Relaxed surfaces of Hg2BaZnS4 (I222)

Miller indices refer to the conventional cell with roughly a = 6.7 Å, b = 7.1 Å, c = 8.1 Å. A slab's termination, or an adsorbate's site, needn't be the most stable one. Unless it was free, the lattice is the bulk crystal's, which may come from another functional.

A (010) slab (3 Ba, 6 Hg, 12 S and 3 Zn atoms), relaxed in r2SCAN+rVV10:
24
Lattice="6.6132 0 0 0 7.9849 0 0 0 26.0706" pbc="T T F"
S 1.254 2.434 7.82
S 5.359 5.551 7.82
Zn 0 3.992 9.058
Hg 3.173 2.464 9.151
Hg 3.44 5.52 9.151
Ba 0 0 9.415
S 5.141 2.695 10.464
S 1.473 5.29 10.464
S 1.933 1.364 11.704
S 4.68 6.621 11.704
Zn 3.307 0 13.035
Hg 0 1.553 13.035
Ba 3.307 3.992 13.035
Hg 0 6.432 13.035
S 4.68 1.364 14.366
S 1.933 6.621 14.366
S 1.473 2.695 15.607
S 5.141 5.29 15.607
Ba 0 0 16.656
Hg 3.44 2.464 16.919
Hg 3.173 5.52 16.919
Zn 0 3.992 17.013
S 5.359 2.434 18.251
S 1.254 5.551 18.251

A (010) slab (5 Ba, 10 Hg, 20 S and 5 Zn atoms), relaxed in r2SCAN+rVV10 with the first 12 atoms held:
40
Lattice="6.6132 0 0 0 7.9849 0 0 0 33.6117" pbc="T T F"
S 4.681 1.328 14.4
S 1.932 6.657 14.4
S 1.374 2.665 15.441
S 5.239 5.32 15.441
Ba 0 0 16.806
Hg 3.307 2.469 16.806
Zn 0 3.992 16.806
Hg 3.307 5.516 16.806
S 5.239 2.665 18.171
S 1.374 5.32 18.171
S 1.932 1.328 19.212
S 4.681 6.657 19.212
S 1.251 2.436 7.82
S 5.362 5.549 7.82
Zn 0 3.992 9.06
Hg 3.169 2.464 9.153
Hg 3.444 5.521 9.153
Ba 0 0 9.418
S 5.138 2.695 10.465
S 1.475 5.29 10.465
S 1.929 1.35 11.699
S 4.684 6.635 11.699
Zn 3.307 0 13.039
Hg 6.605 1.534 13.04
Ba 3.307 3.992 12.996
Hg 0.008 6.45 13.04
Zn 3.307 0 20.573
Hg 0.008 1.534 20.571
Ba 3.307 3.992 20.616
Hg 6.605 6.45 20.571
S 4.684 1.35 21.913
S 1.929 6.635 21.913
S 1.475 2.695 23.147
S 5.138 5.29 23.147
Ba 0 0 24.193
Hg 3.444 2.464 24.458
Hg 3.169 5.521 24.458
Zn 0 3.992 24.551
S 5.362 2.436 25.792
S 1.251 5.549 25.792
